Relaxed structures from a DFT study of the Σ9 (552)/(-1-12)[1-10] asymmetric tilt grain boundary in CsCl-type RuAl

They can include metastable forms and reference structures, such as a clean host or a free molecule. Learned potentials proposed many of the starting structures, and made any amorphous part.

One form of the boundary (64 Al and 64 Ru atoms), relaxed in r2SCAN:
128
Lattice="4.2186 0 0 0 15.5003 -0.0042 0 2.4722 26.6674" pbc="T T T"
Ru 1.055 3.186 0.162
Al 1.055 10.864 0.278
Al 3.164 1.741 0.565
Ru 3.164 9.452 0.647
Ru 1.055 0.295 0.98
Al 1.055 8.043 1.029
Ru 3.164 6.62 1.442
Al 3.164 14.331 1.438
Al 1.055 5.198 1.821
Ru 1.055 12.908 1.863
Ru 3.164 3.769 2.129
Al 3.164 11.459 2.267
Al 1.055 2.285 2.57
Ru 1.055 10.036 2.722
Ru 3.164 0.867 2.987
Al 3.164 8.594 3.156
Al 1.055 14.979 3.383
Ru 1.055 7.187 3.493
Al 3.164 5.715 3.878
Ru 3.164 13.467 3.881
Ru 1.055 4.22 4.226
Al 1.055 12.037 4.331
Al 3.164 2.917 4.415
Ru 3.164 10.651 4.747
Al 1.055 9.157 5.115
Ru 1.055 1.463 5.154
Al 3.164 15.475 5.385
Al 1.055 6.132 5.653
Ru 3.164 7.622 5.847
Ru 1.055 14.125 5.76
Al 3.164 12.692 6.372
Ru 3.164 4.738 6.497
Ru 3.164 2.156 6.709
Al 3.164 9.863 6.925
Ru 1.055 11.391 7.31
Al 1.055 3.825 7.683
Ru 1.055 1.21 7.757
Ru 1.055 6.394 7.944
Al 1.055 8.848 7.97
Al 1.055 14.051 8.08
Al 3.164 5.507 9.043
Ru 3.164 8.095 8.959
Ru 3.164 13.158 8.967
Ru 3.164 2.929 9.067
Al 3.164 15.822 9.094
Al 3.164 10.711 9.271
Ru 1.055 4.625 10.23
Al 1.055 2.075 10.301
Al 1.055 7.259 10.331
Ru 1.055 9.847 10.277
Al 1.055 12.394 10.295
Ru 1.055 14.996 10.279
Ru 3.164 1.239 11.496
Al 3.164 3.837 11.536
Ru 3.164 6.407 11.481
Al 3.164 8.978 11.493
Al 3.164 14.149 11.494
Ru 3.164 11.589 11.563
Ru 1.055 2.948 12.726
Al 1.055 5.522 12.673
Ru 1.055 8.126 12.726
Al 1.055 10.698 12.743
Ru 1.055 13.281 12.724
Al 1.055 15.868 12.724
Al 3.164 2.098 13.944
Ru 3.164 4.684 13.944
Al 3.164 7.267 13.925
Ru 3.164 9.839 13.942
Ru 3.164 15.017 13.942
Al 3.164 12.443 13.995
Ru 1.055 6.377 15.106
Al 1.055 14.128 15.132
Al 1.055 3.816 15.174
Al 1.055 8.988 15.175
Ru 1.055 11.559 15.187
Ru 1.055 16.726 15.172
Al 3.164 10.707 16.337
Ru 3.164 2.969 16.389
Al 3.164 5.571 16.373
Ru 3.164 8.118 16.391
Ru 3.164 13.34 16.438
Al 3.164 15.89 16.367
Al 1.055 7.254 17.397
Al 1.055 2.144 17.574
Al 1.055 12.458 17.626
Ru 1.055 15.037 17.601
Ru 1.055 4.808 17.701
Ru 1.055 9.87 17.709
Al 3.164 3.915 18.588
Al 3.164 9.117 18.698
Ru 3.164 11.572 18.724
Ru 3.164 16.755 18.911
Al 3.164 14.14 18.985
Ru 3.164 6.575 19.358
Al 1.055 8.102 19.743
Ru 1.055 15.809 19.959
Ru 1.055 13.227 20.171
Al 1.055 5.273 20.297
Ru 1.055 10.343 20.821
Ru 3.164 3.84 20.909
Al 3.164 11.834 21.015
Al 1.055 2.49 21.283
Ru 3.164 16.503 21.514
Al 3.164 8.808 21.553
Ru 1.055 7.314 21.921
Al 3.164 5.928 22.337
Al 1.055 15.049 22.253
Ru 3.164 13.745 22.443
Ru 1.055 4.498 22.787
Al 1.055 12.251 22.79
Ru 3.164 10.779 23.175
Al 3.164 2.987 23.285
Al 1.055 9.372 23.512
Ru 1.055 17.098 23.681
Ru 3.164 7.929 23.946
Al 3.164 15.681 24.098
Al 1.055 6.507 24.401
Ru 1.055 14.196 24.539
Ru 3.164 5.058 24.805
Al 3.164 12.768 24.847
Al 1.055 3.635 25.23
Ru 1.055 11.345 25.227
Al 3.164 9.922 25.639
Ru 3.164 17.67 25.688
Ru 1.055 8.513 26.021
Al 1.055 16.225 26.103
Al 3.164 7.102 26.391
Ru 3.164 14.78 26.506

One form of the boundary (65 Al and 65 Ru atoms), relaxed in r2SCAN:
130
Lattice="4.2186 0 0 0 15.5003 -0.0051 2.1093 -3.3145 27.13" pbc="T T T"
Al 3.164 3.149 0.118
Ru 3.164 10.901 0.301
Ru 1.055 1.704 0.614
Al 1.055 9.466 0.696
Al 3.164 0.281 1.017
Ru 3.164 8.023 1.053
Al 1.055 6.597 1.391
Ru 1.055 14.377 1.456
Ru 3.164 5.176 1.702
Al 3.164 12.974 1.745
Al 1.055 3.716 2.117
Ru 1.055 11.495 2.417
Ru 3.164 2.294 2.6
Al 3.164 9.943 2.726
Al 1.055 0.901 3.046
Ru 1.055 8.591 3.124
Al 3.164 7.107 3.477
Ru 3.164 14.864 3.516
Ru 1.055 5.619 3.787
Al 1.055 13.562 3.936
Al 3.164 4.35 4.013
Ru 3.164 12.081 4.165
Ru 1.055 2.981 4.788
Al 1.055 10.505 4.762
Al 3.164 1.424 4.988
Al 1.055 7.489 5.27
Ru 1.055 0.117 5.454
Ru 3.164 9.032 5.501
Ru 3.164 6.146 6.061
Al 3.164 14.139 6.05
Al 3.164 3.611 6.434
Ru 3.164 11.468 6.415
Ru 1.055 2.472 7.311
Ru 1.055 12.94 7.286
Al 1.055 5.238 7.361
Al 1.055 10.363 7.517
Ru 1.055 7.857 7.553
Al 1.055 -0.025 7.779
Ru 3.164 9.481 8.539
Al 3.164 6.902 8.637
Ru 3.164 -0.86 8.702
Ru 3.164 4.348 8.673
Al 3.164 1.769 8.761
Al 3.164 12.114 8.818
Al 1.055 3.491 9.874
Ru 1.055 6.074 9.864
Al 1.055 8.677 9.932
Ru 1.055 11.24 9.905
Al 1.055 13.794 9.915
Ru 1.055 0.927 9.973
Ru 3.164 2.667 11.147
Al 3.164 5.243 11.117
Ru 3.164 7.814 11.1
Al 3.164 10.374 11.087
Al 3.164 0.065 11.155
Ru 3.164 12.976 11.153
Ru 1.055 4.377 12.345
Al 1.055 6.948 12.321
Ru 1.055 9.534 12.329
Al 1.055 12.115 12.349
Ru 1.055 -0.802 12.356
Al 1.055 1.794 12.379
Al 3.164 8.659 13.543
Ru 3.164 11.244 13.54
Ru 3.164 0.933 13.589
Al 3.164 3.517 13.586
Ru 3.164 6.088 13.564
Al 3.164 13.839 13.559
Al 5.273 0.062 14.78
Ru 5.273 2.643 14.8
Al 5.273 5.229 14.808
Ru 5.273 7.8 14.784
Al 5.273 10.383 14.75
Ru 5.273 12.979 14.773
Ru 3.164 -0.8 15.975
Al 3.164 1.803 16.042
Ru 3.164 4.363 16.029
Al 3.164 6.934 16.012
Ru 3.164 9.51 15.982
Al 3.164 12.112 15.974
Al 5.273 -1.617 17.214
Ru 5.273 0.937 17.224
Al 5.273 3.5 17.197
Ru 5.273 11.249 17.155
Ru 5.273 6.103 17.265
Al 5.273 8.685 17.255
Al 3.164 0.063 18.311
Al 3.164 10.408 18.368
Ru 3.164 13.037 18.427
Al 3.164 5.275 18.492
Ru 3.164 7.829 18.456
Ru 3.164 2.696 18.59
Al 5.273 12.202 19.35
Al 5.273 1.814 19.612
Ru 5.273 4.32 19.576
Ru 5.273 -0.763 19.843
Al 5.273 6.939 19.768
Ru 5.273 9.704 19.818
Ru 3.164 0.709 20.714
Al 3.164 8.566 20.695
Al 3.164 -1.962 21.079
Ru 3.164 6.03 21.068
Ru 3.164 3.145 21.627
Ru 5.273 12.06 21.675
Al 5.273 4.688 21.859
Al 3.164 10.753 22.141
Ru 5.273 9.196 22.341
Al 5.273 1.672 22.367
Ru 3.164 0.096 22.964
Al 3.164 7.826 23.115
Al 5.273 -1.385 23.193
Ru 5.273 6.558 23.342
Ru 3.164 -2.688 23.613
Al 3.164 5.069 23.652
Ru 5.273 3.586 24.005
Al 5.273 11.276 24.083
Al 3.164 2.234 24.403
Ru 3.164 9.882 24.529
Ru 5.273 0.682 24.712
Al 5.273 8.461 25.012
Al 3.164 -0.797 25.384
Ru 3.164 7.001 25.427
Ru 5.273 -2.2 25.673
Al 5.273 5.58 25.738
Ru 3.164 4.154 26.076
Al 3.164 11.895 26.112
Al 5.273 2.711 26.433
Ru 5.273 10.473 26.515
Ru 3.164 1.275 26.828
Al 3.164 9.028 27.011

One form of the boundary (66 Al and 66 Ru atoms), relaxed in r2SCAN:
132
Lattice="4.2186 0 0 0 15.5003 0.0006 0 -1.6802 27.5001" pbc="T T T"
Ru 2.109 0 0
Al 2.109 7.75 0
Ru 0 6.303 0.428
Al 0 14.068 0.363
Ru 2.109 12.647 0.738
Al 2.109 4.846 0.911
Al 0 11.252 1.099
Ru 0 3.432 1.321
Ru 2.109 9.77 1.535
Al 2.109 2.02 1.688
Al 0 8.278 2.023
Ru 0 0.569 2.06
Al 2.109 14.648 2.395
Ru 2.109 6.863 2.477
Ru 0 13.226 2.802
Al 0 5.471 2.881
Al 2.109 11.791 3.168
Ru 2.109 4.031 3.416
Ru 0 10.359 3.465
Al 0 2.523 3.759
Al 2.109 8.877 3.913
Ru 2.109 1.136 4.089
Al 0 15.207 4.538
Ru 0 7.415 4.606
Ru 2.109 13.794 4.797
Al 2.109 6.062 5.039
Al 0 12.34 5.201
Ru 0 4.596 5.32
Ru 2.109 10.816 5.543
Al 0 9.605 5.736
Al 2.109 3.066 5.821
Ru 0 1.657 6.247
Al 2.109 0.265 6.397
Ru 2.109 8.172 6.463
Al 2.109 12.76 6.914
Ru 0 6.319 7.285
Ru 0 14.263 7.288
Al 0 3.675 7.615
Ru 0 11.336 7.713
Al 0 8.725 8.014
Ru 2.109 2.484 8.484
Al 2.109 5.194 8.738
Al 2.109 -0.054 8.924
Ru 2.109 7.723 8.923
Al 2.109 10.372 8.898
Ru 2.109 12.963 9.172
Al 0 1.706 9.892
Ru 0 4.33 9.926
Al 0 6.884 10.124
Ru 0 14.56 10.064
Ru 0 9.503 10.24
Al 0 12.019 10.236
Al 2.109 3.437 11.115
Ru 2.109 0.886 11.212
Ru 2.109 6.024 11.259
Al 2.109 8.618 11.41
Ru 2.109 11.189 11.421
Al 2.109 13.81 11.46
Ru 0 2.6 12.377
Al 0 5.179 12.447
Al 0 0.027 12.47
Ru 0 7.774 12.575
Ru 0 12.937 12.632
Al 0 10.365 12.687
Al 2.109 1.76 13.641
Ru 2.109 4.33 13.638
Ru 2.109 -0.84 13.75
Al 2.109 6.911 13.75
Ru 2.109 9.491 13.862
Al 2.109 12.061 13.86
Al 0 3.456 14.813
Ru 0 0.884 14.868
Ru 0 6.047 14.925
Al 0 13.794 15.03
Al 0 8.642 15.053
Ru 0 11.221 15.123
Al 2.109 0.011 16.04
Ru 2.109 2.632 16.079
Al 2.109 5.203 16.091
Ru 2.109 7.797 16.241
Ru 2.109 12.935 16.288
Al 2.109 10.384 16.385
Al 0 1.802 17.264
Ru 0 4.318 17.261
Ru 0 -0.739 17.436
Al 0 6.937 17.376
Ru 0 9.491 17.574
Al 0 12.115 17.608
Ru 2.109 0.858 18.328
Al 2.109 3.449 18.602
Ru 2.109 6.098 18.577
Al 2.109 13.875 18.576
Al 2.109 8.627 18.762
Ru 2.109 11.337 19.016
Al 0 5.096 19.486
Ru 0 2.485 19.787
Al 0 10.146 19.885
Ru 0 -0.442 20.212
Ru 0 7.503 20.215
Al 2.109 1.061 20.587
Ru 2.109 5.649 21.037
Al 2.109 13.556 21.104
Ru 0 12.164 21.253
Al 2.109 10.755 21.679
Al 0 4.216 21.764
Ru 2.109 3.005 21.957
Ru 0 9.225 22.18
Al 0 1.481 22.3
Al 2.109 7.759 22.461
Ru 2.109 0.027 22.703
Ru 0 6.406 22.894
Al 0 -1.386 22.962
Ru 2.109 12.685 23.411
Al 2.109 4.944 23.587
Al 0 11.298 23.741
Ru 0 3.462 24.035
Ru 2.109 9.79 24.084
Al 2.109 2.03 24.332
Al 0 8.35 24.62
Ru 0 0.595 24.698
Ru 2.109 6.958 25.023
Al 2.109 -0.827 25.105
Ru 0 13.252 25.441
Al 0 5.543 25.477
Al 2.109 11.801 25.812
Ru 2.109 4.051 25.965
Ru 0 10.389 26.179
Al 0 2.569 26.401
Al 2.109 8.975 26.589
Ru 2.109 1.175 26.762
Al 0 -0.247 27.137
Ru 0 7.518 27.072

One form of the boundary (134 Al and 134 Ru atoms), relaxed in r2SCAN:
268
Lattice="8.4373 0 0 0 15.5003 0.0092 0 5.0108 27.9922" pbc="T T T"
Ru 2.109 0.015 0.003
Ru 4.219 6.316 0.353
Ru 8.436 6.316 0.353
Al 4.222 14.081 0.436
Al 8.434 14.081 0.436
Al 2.109 4.869 0.733
Al 6.328 4.867 0.724
Ru 2.109 12.656 0.889
Ru 6.328 12.65 0.89
Ru 0.003 3.427 1.14
Ru 4.216 3.427 1.14
Al 0.001 11.212 1.266
Al 4.217 11.212 1.266
Al 2.109 1.993 1.594
Al 6.328 1.991 1.587
Ru 2.109 9.784 1.701
Ru 6.328 9.785 1.699
Ru 0.001 0.551 2.057
Ru 4.218 0.551 2.057
Al 0.001 8.329 2.059
Al 4.217 8.329 2.059
Ru 2.109 6.909 2.342
Ru 6.328 6.91 2.34
Al 6.328 14.608 2.541
Al 2.109 14.611 2.554
Al -0.001 5.432 2.73
Al 4.219 5.432 2.73
Ru 0 13.21 2.922
Ru 4.219 13.21 2.922
Ru 6.328 4.019 3.15
Ru 2.109 4.013 3.161
Al 2.109 11.784 3.388
Al 6.328 11.781 3.395
Al -0.001 2.631 3.542
Al 4.219 2.631 3.542
Ru 0.001 10.355 3.692
Ru 4.217 10.355 3.692
Ru 2.109 1.121 4.077
Ru 6.328 1.112 4.063
Al 2.109 8.877 4.112
Al 6.328 8.879 4.104
Ru 4.223 7.363 4.431
Ru 8.433 7.363 4.431
Al 2.109 6.073 4.601
Al 6.328 6.064 4.596
Al 0.003 15.13 4.606
Al 4.215 15.13 4.606
Ru 2.109 13.718 5.12
Ru 6.328 13.725 5.113
Ru 0 4.652 5.308
Ru 4.219 4.652 5.308
Al 4.221 12.341 5.276
Al 8.435 12.341 5.276
Al 6.328 3.139 5.512
Al 2.109 3.131 5.56
Al 4.221 9.312 5.829
Al 8.435 9.312 5.829
Ru 4.23 1.813 5.908
Ru 8.426 1.813 5.908
Ru 2.109 10.829 6.236
Ru 6.328 10.83 6.188
Al 2.109 15.791 6.548
Al 6.328 15.79 6.545
Ru 2.109 7.87 6.641
Ru 6.328 7.87 6.616
Ru 2.109 5.279 6.881
Al 6.328 5.278 6.944
Ru 4.222 14.568 7.464
Ru 8.434 14.568 7.464
Al 4.235 6.899 7.803
Al 8.421 6.899 7.803
Al 0 12 7.843
Al 4.219 12 7.843
Ru 0.028 4.189 7.866
Ru 4.191 4.189 7.866
Ru 0.004 9.5 8.111
Ru 4.215 9.5 8.111
Al 0.012 1.589 8.203
Al 4.207 1.589 8.203
Al 2.109 13.66 8.867
Al 6.328 13.668 8.888
Ru 2.109 11.05 9.017
Ru 6.328 11.032 9.001
Ru 2.109 16.199 9.092
Ru 6.328 16.222 9.078
Al 2.109 3.337 9.183
Al 6.328 3.365 9.248
Ru 2.109 5.949 9.214
Ru 6.328 5.955 9.183
Al 2.109 8.507 9.188
Al 6.328 8.484 9.171
Ru 0.003 12.855 10.195
Ru 4.216 12.855 10.195
Al 4.228 15.375 10.284
Al 8.428 15.375 10.284
Ru 0 2.518 10.398
Ru 4.218 2.518 10.398
Al 4.236 5.087 10.397
Al 8.42 5.087 10.397
Ru 0.017 7.652 10.355
Ru 4.201 7.652 10.355
Al 0 10.29 10.446
Al 4.219 10.29 10.446
Al 2.109 11.998 11.478
Al 6.328 11.989 11.456
Ru 2.109 14.546 11.468
Ru 6.328 14.54 11.476
Ru 2.109 4.263 11.588
Ru 6.328 4.252 11.627
Al 6.328 6.84 11.614
Ru 2.109 9.425 11.588
Ru 6.328 9.412 11.574
Al 2.109 17.141 11.566
Al 6.328 17.133 11.56
Al 2.109 6.856 11.667
Al 0.004 13.71 12.695
Al 4.215 13.71 12.695
Ru 4.22 16.278 12.746
Ru 8.435 16.278 12.746
Al 0.009 3.385 12.819
Al 4.209 3.385 12.819
Ru 4.225 5.972 12.83
Ru 8.431 5.972 12.83
Al -0.001 8.543 12.782
Al 4.219 8.543 12.782
Ru 4.22 11.154 12.78
Ru 8.436 11.154 12.78
Ru 2.109 12.839 13.943
Ru 6.328 12.83 13.92
Al 2.109 15.415 13.921
Al 6.328 15.414 13.94
Ru 2.109 2.516 13.996
Ru 6.328 2.511 13.984
Al 2.109 5.114 14.05
Ru 6.328 7.689 14.047
Al 2.109 10.271 14
Al 6.328 10.256 13.989
Al 6.328 5.113 14.068
Ru 2.109 7.697 14.069
Ru 0.002 4.25 15.243
Ru 4.217 4.25 15.243
Ru 0.002 9.374 15.209
Ru 4.217 9.374 15.209
Al 0.001 11.985 15.207
Al 4.218 11.985 15.207
Ru 0.006 14.556 15.159
Ru 4.213 14.556 15.159
Al 4.228 17.142 15.17
Al 8.428 17.142 15.17
Al 4.223 6.818 15.294
Al 8.433 6.818 15.294
Al 6.328 13.671 16.322
Al 2.109 3.394 16.429
Al 6.328 3.387 16.423
Ru 2.109 11.115 16.415
Ru 6.328 11.103 16.401
Al 2.109 13.688 16.375
Ru 2.109 16.275 16.363
Ru 6.328 16.264 16.401
Ru 2.109 5.988 16.513
Ru 6.328 5.981 16.521
Al 2.109 8.539 16.533
Al 6.328 8.529 16.511
Al 0 10.237 17.543
Al 4.219 10.237 17.543
Ru 4.236 12.875 17.634
Ru 8.42 12.875 17.634
Al 0.017 15.441 17.593
Al 4.201 15.441 17.593
Ru 0 18.01 17.591
Ru 4.219 18.01 17.591
Al 0.009 5.153 17.705
Al 4.21 5.153 17.705
Ru 4.222 7.672 17.795
Ru 8.434 7.672 17.795
Al 2.109 17.162 18.741
Al 2.109 12.043 18.818
Al 6.328 12.02 18.802
Ru 2.109 14.572 18.806
Ru 6.328 14.579 18.775
Al 6.328 17.191 18.806
Ru 2.109 4.306 18.911
Ru 6.328 4.328 18.897
Ru 2.109 9.495 18.988
Ru 6.328 9.478 18.973
Al 2.109 6.86 19.101
Al 6.328 6.868 19.122
Al 4.23 18.938 19.786
Al 8.426 18.938 19.786
Ru 4.223 11.028 19.879
Ru 8.433 11.028 19.879
Al 0 8.528 20.146
Al 4.218 8.528 20.146
Ru 4.246 16.339 20.123
Ru 8.41 16.339 20.123
Al 0.016 13.629 20.186
Al 4.202 13.629 20.186
Ru 0.003 5.96 20.525
Ru 4.216 5.96 20.525
Al 2.109 15.249 21.045
Ru 6.328 15.249 21.108
Ru 6.328 12.658 21.348
Al 2.109 4.737 21.444
Al 6.328 4.736 21.441
Ru 2.109 12.658 21.373
Ru 2.109 9.697 21.802
Ru 6.328 9.699 21.753
Ru 0.011 18.715 22.082
Ru 4.208 18.715 22.082
Al 0.003 11.215 22.16
Al 4.216 11.215 22.16
Al 6.328 17.397 22.429
Al 2.109 17.389 22.477
Al 0.002 8.186 22.713
Al 4.216 8.186 22.713
Ru 0 15.876 22.681
Ru 4.218 15.876 22.681
Ru 2.109 6.802 22.876
Ru 6.328 6.81 22.87
Al 4.222 5.397 23.383
Al 8.434 5.397 23.383
Al 2.109 14.463 23.393
Al 6.328 14.454 23.388
Ru 0.004 13.164 23.558
Ru 4.214 13.164 23.558
Al 2.109 11.649 23.885
Al 6.328 11.651 23.877
Ru 2.109 19.415 23.926
Ru 6.328 19.407 23.912
Ru 4.22 10.173 24.297
Ru 8.436 10.173 24.297
Al 0.001 17.897 24.447
Al 4.218 17.897 24.447
Al 2.109 8.746 24.595
Al 6.328 8.744 24.601
Ru 2.109 16.508 24.84
Ru 6.328 16.514 24.829
Ru 0 7.317 25.067
Ru 4.219 7.317 25.067
Al 0.001 15.096 25.259
Al 4.218 15.096 25.259
Al 2.109 5.919 25.448
Al 6.328 5.916 25.435
Ru 2.109 13.618 25.649
Ru 6.328 13.619 25.647
Al 4.22 12.198 25.93
Al 8.436 12.198 25.93
Ru -0.001 19.976 25.932
Ru 4.219 19.976 25.932
Ru 2.109 10.742 26.291
Ru 6.328 10.744 26.288
Al 2.109 18.536 26.402
Al 6.328 18.535 26.396
Al 4.22 9.316 26.723
Al 8.436 9.316 26.723
Ru 4.221 17.101 26.85
Ru 8.434 17.101 26.85
Ru 2.109 7.877 27.099
Ru 6.328 7.872 27.1
Al 2.109 15.66 27.265
Al 6.328 15.659 27.256
Al 0.003 6.446 27.553
Al 4.215 6.446 27.553
Ru 0.001 14.212 27.636
Ru 4.218 14.212 27.636
Ru 6.328 5.012 27.977
Al 2.109 12.777 27.992
Al 6.328 12.761 27.989
